Relaxed structures from a DFT study of the aqueous equilibrium [Cu(HO2)2(H2O)3] + HO2⁻ ⇌ [Cu(HO2)3(H2O)2]⁻ + H2O; ligand, in any protonation state: peroxide

They can include metastable forms and fragments. Learned potentials proposed many of the starting structures.

A dissolved species (1 Cu, 5 H and 7 O atoms, charge -1, doublet), relaxed in B3LYP-D4 in a continuum of water:
13
pbc="F F F"
Cu -0.299 0.346 0.029
O -1.212 -1.202 -0.723
O -0.307 -1.957 -1.57
O 0.523 1.95 0.773
O 1.739 1.674 1.532
O -1.679 1.527 -0.672
O -2.63 0.813 -1.529
O 1.213 -0.795 0.831
H 1.748 -1.254 0.163
H -0.063 -2.71 -1.004
H 1.452 1.786 2.455
H -2.257 -0.11 -1.483
H 1.773 -0.067 1.198

A dissolved species (1 Cu, 3 H and 6 O atoms, charge -1, doublet), relaxed in B3LYP-D4 in a continuum of water:
10
pbc="F F F"
Cu 0.327 -0.455 0.245
O -1.169 -0.976 -0.861
O -1.599 0.08 -1.751
O -0.968 1.973 0.109
O 0.379 1.426 0.221
O 0.85 -2.184 0.769
O 1.902 -1.704 1.665
H -1.626 0.868 -1.157
H -0.81 2.801 -0.378
H 2.713 -1.828 1.14

A dissolved species (1 Cu, 5 H and 7 O atoms, charge -1, doublet), relaxed in B3LYP-D4 in a continuum of water:
13
pbc="F F F"
Cu -0.006 0.437 -0.23
O -0.505 -0.881 -1.581
O -0.636 -2.178 -0.941
O 0.467 1.819 1.061
O 1.631 1.475 1.87
O -1.626 1.459 -0.567
O -2.468 0.831 -1.589
O 1.754 -0.535 0.195
H 2.026 -0.019 0.993
H -1.562 -2.184 -0.639
H 1.238 1.226 2.725
H -1.942 0.006 -1.775
H 1.63 -1.455 0.478

A dissolved species (1 Cu, 5 H and 7 O atoms, charge -1, doublet), relaxed in B3LYP-D4 in a continuum of water:
13
pbc="F F F"
Cu -0.409 -0.271 0.173
O -1.488 0.183 -2.435
O -1.54 -0.773 -1.334
O 1.998 0.494 1.357
O 0.633 0.198 1.753
O -0.218 -2.201 2.245
O -0.852 -2.003 0.939
O -0.014 1.529 -0.741
H -0.953 -0.281 -3.103
H 2.014 1.466 1.357
H 0.328 -1.371 2.309
H -0.431 1.347 -1.618
H 0.931 1.683 -0.901

A dissolved species (1 Cu, 5 H and 7 O atoms, charge -1, doublet), relaxed in B3LYP-D4 in a continuum of water:
13
pbc="F F F"
Cu -0.074 -0.031 -0.415
O 0.783 -2.717 -0.032
O 0.261 -1.847 -1.082
O 0.194 1.847 1.69
O -0.087 1.791 0.259
O -0.552 1.836 -2.55
O -0.221 0.451 -2.286
O -0.285 -0.812 1.477
H 0.26 -1.625 1.407
H 1.746 -2.667 -0.162
H -0.671 2.08 2.07
H -1.517 1.862 -2.435
H 0.162 -0.17 2.06

A dissolved species (1 Cu, 5 H and 7 O atoms, charge -1, doublet), relaxed in B3LYP-D4 in a continuum of water:
13
pbc="F F F"
Cu -0.378 -0.371 -0.028
O -0.777 -1.852 -1.21
O -1.504 -1.454 -2.401
O 0.744 -1.148 2.451
O -0.005 -1.721 1.336
O -0.428 0.986 -1.429
O 0.18 2.233 -0.969
O -0.286 1.109 1.401
H -0.799 -1.173 -3.01
H 1.668 -1.349 2.219
H 1.092 2.168 -1.303
H 0.352 0.738 2.044
H 0.142 1.833 0.898

A dissolved species (1 Cu, 3 H and 6 O atoms, charge -1, doublet), relaxed in B3LYP-D4 in a continuum of water:
10
pbc="F F F"
Cu -0.685 0.422 -0.553
O -1.621 0.383 2.073
O -1.583 1.221 0.88
O 0.865 0.374 -2.817
O -0.446 -0.033 -2.348
O 0.964 -0.379 1.613
O 0.961 -0.293 0.176
H 1.309 -0.478 -2.966
H -0.674 0.121 2.165
H 0.911 -1.338 1.776

A dissolved species (1 Cu, 5 H and 7 O atoms, charge -1, doublet), relaxed in B3LYP-D4 in a continuum of water:
13
pbc="F F F"
Cu -0.169 0.069 0.099
O -0.612 -0.584 1.867
O -0.001 -1.87 2.163
O -2.245 1.686 -1.047
O -1.968 0.84 0.113
O 1.695 -0.448 -0.04
O 2.306 -0.925 1.195
O 0.059 0.746 -1.851
H 0.954 -1.679 1.989
H -2.942 1.192 -1.513
H 2.844 -1.674 0.884
H 0.826 1.329 -1.97
H -0.746 1.319 -1.888

A dissolved species (1 Cu, 7 H and 8 O atoms, charge -1, doublet), relaxed in B3LYP-D4 in a continuum of water:
16
pbc="F F F"
Cu 0.119 -0.043 -0.54
O -0.905 1.731 0.104
O 0.076 2.772 0.315
O -2.243 0.665 -1.901
O -1.411 -0.506 -1.635
O 0.928 -1.744 -1.083
O 1.589 -2.346 0.075
O -0.268 -1.122 1.729
O 1.717 0.917 0.069
H -1.377 1.957 -0.729
H 0.921 2.153 0.284
H -3.061 0.464 -1.413
H 1.259 -3.261 0.047
H 0.139 -0.53 2.379
H 0.475 -1.668 1.39
H 2.041 0.56 0.908

A dissolved species with 12 outer waters (1 Cu, 29 H and 19 O atoms, charge -1, doublet), relaxed in B3LYP-D4 in a continuum of water:
49
pbc="F F F"
Cu 0.837 0.59 -0.102
O -0.242 -0.813 -0.979
O -0.569 -1.743 0.092
O 1.789 1.9 1.028
O 3.092 1.426 1.463
O -0.845 1.572 0.264
O -1.824 1.218 -0.754
O 2.552 -0.489 -0.281
H 3.093 -0.08 0.432
H -1.52 -2.001 -0.109
H 2.918 1.131 2.397
H -1.45 0.33 -1.033
H 2.411 -1.445 -0.064
O 2.391 0.707 4.013
H 1.639 1.35 3.976
H 2.987 1.048 4.698
O 1.177 1.672 -2.24
H 1.573 2.506 -1.891
H 0.296 1.927 -2.553
O -3.085 -2.364 -0.452
H -3.075 -2.502 -1.43
H -3.557 -1.513 -0.295
O 2.28 3.76 -0.815
H 2.16 3.124 -0.053
H 3.239 3.834 -0.936
O 1.601 -4.348 -2.368
H 1.697 -3.986 -1.455
H 1.147 -5.197 -2.253
O -4.15 0.125 0.191
H -3.346 0.625 -0.095
H -4.866 0.457 -0.371
O -1.751 0.862 2.648
H -2.628 1.259 2.746
H -1.471 1.08 1.71
O -2.768 -2.902 -3.14
H -1.797 -2.698 -3.221
H -3.205 -2.302 -3.763
O -0.127 -2.285 -3.199
H 0.453 -3.049 -2.981
H -0.11 -1.719 -2.378
O 0.436 2.483 3.313
H -0.391 1.956 3.225
H 0.889 2.346 2.44
O 1.744 -3.064 0.071
H 1.93 -3.55 0.889
H 0.813 -2.726 0.157
O -0.925 4.169 0.973
H -0.53 4.081 1.855
H -0.912 3.236 0.631

A dissolved species with 12 outer waters (1 Cu, 29 H and 19 O atoms, charge -1, doublet), relaxed in B3LYP-D4 in a continuum of water:
49
pbc="F F F"
Cu 0.508 -0.352 -0.807
O -0.539 -1.758 -1.775
O -1.147 -2.741 -0.901
O 1.146 0.93 0.551
O 2.033 0.32 1.524
O -0.867 0.973 -1.341
O -1.728 0.444 -2.39
O 2.014 -1.604 -0.284
H 2.329 -1.165 0.538
H -1.51 -2.21 -0.134
H 1.387 -0.139 2.138
H -1.531 -0.532 -2.305
H 1.724 -2.526 -0.05
O -3.187 -3.704 -2.514
H -3.465 -4.555 -2.144
H -2.478 -3.39 -1.908
O 1.014 -4.061 0.074
H 0.853 -4.325 0.992
H 0.148 -3.705 -0.249
O 0.182 3.129 -2.479
H -0.238 2.323 -2.057
H -0.474 3.835 -2.382
O 0.773 4.847 1.291
H 1.322 4.323 0.649
H 1.406 5.209 1.929
O 2.097 3.237 -0.474
H 1.488 3.3 -1.247
H 1.851 2.36 -0.075
O 1.305 -2.629 -3.479
H 1.942 -3.191 -3.012
H 0.579 -2.458 -2.816
O 0.226 -0.958 3.024
H -0.105 -0.248 3.623
H -0.526 -1.142 2.415
O -0.439 2.461 2.082
H -0.099 3.369 1.912
H 0.136 1.876 1.513
O -1.923 -1.375 1.269
H -2.212 -0.43 1.103
H -2.67 -1.805 1.712
O -0.646 1.24 4.475
H 0.03 1.556 5.092
H -0.538 1.797 3.66
O -2.508 1.17 0.711
H -1.969 1.718 1.32
H -1.924 1.134 -0.105
O 1.768 0.066 -2.871
H 2.682 0.253 -2.609
H 1.78 -0.865 -3.188

A dissolved species with 12 outer waters (1 Cu, 31 H and 20 O atoms, charge -1, doublet), relaxed in B3LYP-D4 in a continuum of water:
52
pbc="F F F"
Cu -0.306 -0.623 0.885
O -1.327 -2.232 0.34
O -0.874 -3.496 0.895
O 0.804 0.972 0.613
O 1.809 1.104 1.648
O -1.918 0.385 0.36
O -3.091 -0.325 0.854
O 1.3 -1.567 1.671
H 1.952 -0.844 1.759
H -1.552 -4.118 0.578
H 1.268 1.501 2.389
H -2.817 -1.263 0.709
H 1.662 -2.253 1.042
O -1.297 -0.486 3.193
H -1.233 -1.438 3.454
H -2.176 -0.385 2.787
O -0.025 1.967 3.42
H -0.413 1.069 3.52
H -0.675 2.404 2.824
O 4.039 1.645 -0.013
H 3.566 1.256 -0.776
H 3.372 1.575 0.7
O -1.066 -2.093 -2.339
H -1.164 -2.235 -1.359
H -1.389 -1.167 -2.462
O -2.008 0.509 -2.331
H -1.285 1.14 -2.55
H -2.018 0.488 -1.336
O 0.128 2.279 -2.763
H 0.853 1.643 -2.54
H 0.028 2.8 -1.929
O 1.6 -2.094 -2.396
H 1.938 -2.453 -3.231
H 0.602 -2.099 -2.475
O -1.091 -3.178 3.634
H -0.241 -3.415 4.034
H -0.982 -3.374 2.673
O -1.974 2.764 1.561
H -2.011 1.863 1.125
H -2.879 2.964 1.841
O 2.042 0.574 -1.754
H 1.947 -0.372 -2.013
H 1.599 0.647 -0.866
O 1.783 -3.535 -0.05
H 1.774 -3.087 -0.929
H 0.843 -3.745 0.132
O 0.099 3.407 -0.24
H -0.744 3.514 0.241
H 0.414 2.525 0.099
O 0.714 3.831 -4.95
H -0.07 3.776 -5.517
H 0.493 3.274 -4.163

A dissolved species with 12 outer waters (1 Cu, 31 H and 20 O atoms, charge -1, doublet), relaxed in B3LYP-D4 in a continuum of water:
52
pbc="F F F"
Cu 0.094 -0.112 0.53
O -0.475 -1.517 -0.696
O -0.644 -2.809 -0.081
O 0.84 1.426 1.538
O 1.753 0.979 2.581
O -1.176 1.114 -0.406
O -2.082 0.355 -1.264
O 1.736 -1.192 1.157
H 2.002 -0.621 1.922
H -1.543 -2.744 0.327
H 1.146 0.813 3.354
H -1.684 -0.565 -1.188
H 1.549 -2.082 1.496
O -1.402 -0.603 2.377
H -1.951 -1.381 2.145
H -1.995 0.172 2.224
O -2.754 1.727 1.69
H -2.19 2.299 2.257
H -2.207 1.603 0.867
O -3.053 -2.464 1.163
H -3.628 -1.729 0.82
H -3.645 -3.173 1.453
O 4.765 -2.211 -4.352
H 5.053 -2.767 -3.613
H 4.079 -1.61 -3.962
O -0.701 3.024 3.081
H -0.13 2.517 2.444
H -0.646 2.486 3.888
O 2.868 -0.52 -3.342
H 2.016 -1.014 -3.277
H 3.111 -0.313 -2.407
O -0.08 0.437 4.498
H 0.187 -0.176 5.2
H -0.619 -0.095 3.863
O 0.409 2.178 -2.383
H -0.145 1.892 -3.133
H -0.101 1.841 -1.606
O 2.709 2.526 -0.018
H 3.324 2.964 0.589
H 1.975 2.178 0.563
O 0.5 -1.935 -3.147
H 0.693 -2.882 -3.212
H 0.156 -1.803 -2.221
O -4.322 -0.245 0.244
H -3.593 0.009 -0.372
H -4.197 0.378 0.982
O 3.596 0.004 -0.733
H 3.331 0.926 -0.498
H 3.051 -0.555 -0.147
O -1.691 0.951 -3.949
H -2.381 1.565 -4.238
H -1.905 0.754 -3.006
